Relaxed surfaces of Tl2Ag2HgZn3As4Se12 (P1)

Miller indices refer to the conventional cell with roughly a = 10.5 Å, b = 10.2 Å, c = 9.4 Å, alpha = 57.4°, beta = 56.0°, gamma = 90.0°. A slab's termination, or an adsorbate's site, needn't be the most stable one. Unless it was free, the lattice is the bulk crystal's, which may come from another functional.

A (100) slab (4 Ag, 8 As, 2 Hg, 24 Se, 4 Tl and 6 Zn atoms), relaxed in r2SCAN with the first 18 atoms held:
48
Lattice="9.3917 0 0 -3.8875 8.6283 0 0 0 28.381" pbc="T T F"
Se 0.355 4.849 12.757
Hg 1.52 2.469 12.955
Ag 3.88 6.179 12.999
Se -2.834 6.524 13.019
As 0.646 8.593 12.974
Se 6.892 0.077 13.129
As 7.416 4.257 13.11
Se 4.165 2.344 13.308
Se 0.42 1.152 15.073
Zn 0.864 5.546 15.085
Zn -2.28 7.588 15.179
Se 3.261 5.081 15.339
Se 0.176 7.92 15.292
Tl 6.771 1.584 15.804
Se -0.502 4.283 16.678
As 3.762 6.901 16.809
As 1.055 2.487 17.047
Se 6.138 6.366 17.112
Se 3.957 4.968 7.147
Se 7.565 3.1 7.167
Se 1.208 0.297 7.416
Zn 8.293 0.976 7.754
Zn 5.333 3.095 7.795
Tl 1.002 5.018 8.277
Se 2.931 7.995 8.775
As 1.81 1.978 8.947
As 4.505 6.212 9.11
Se 4.182 1.443 9.226
Tl -1.628 6.928 9.96
Ag 7.601 1.03 10.708
Se 7.056 3.677 10.803
Se 3.167 5.028 10.752
Se 0.907 0.89 10.919
Zn 4.674 3.111 11.006
Se -0.311 1.367 18.689
Se 2.984 5.597 18.739
Se -0.24 8.47 18.783
Tl 5.086 2.833 18.886
Ag 0.252 5.728 18.857
Zn -2.674 8.078 18.851
As -2.047 5.215 20.298
Hg 3.19 7.511 20.347
Ag 0.889 2.899 20.41
Se -3.132 7.115 21.108
As 3.838 0.379 21.198
Se 3.285 2.682 21.295
Se 6.222 0.941 21.404
Se -0.097 5.073 21.49
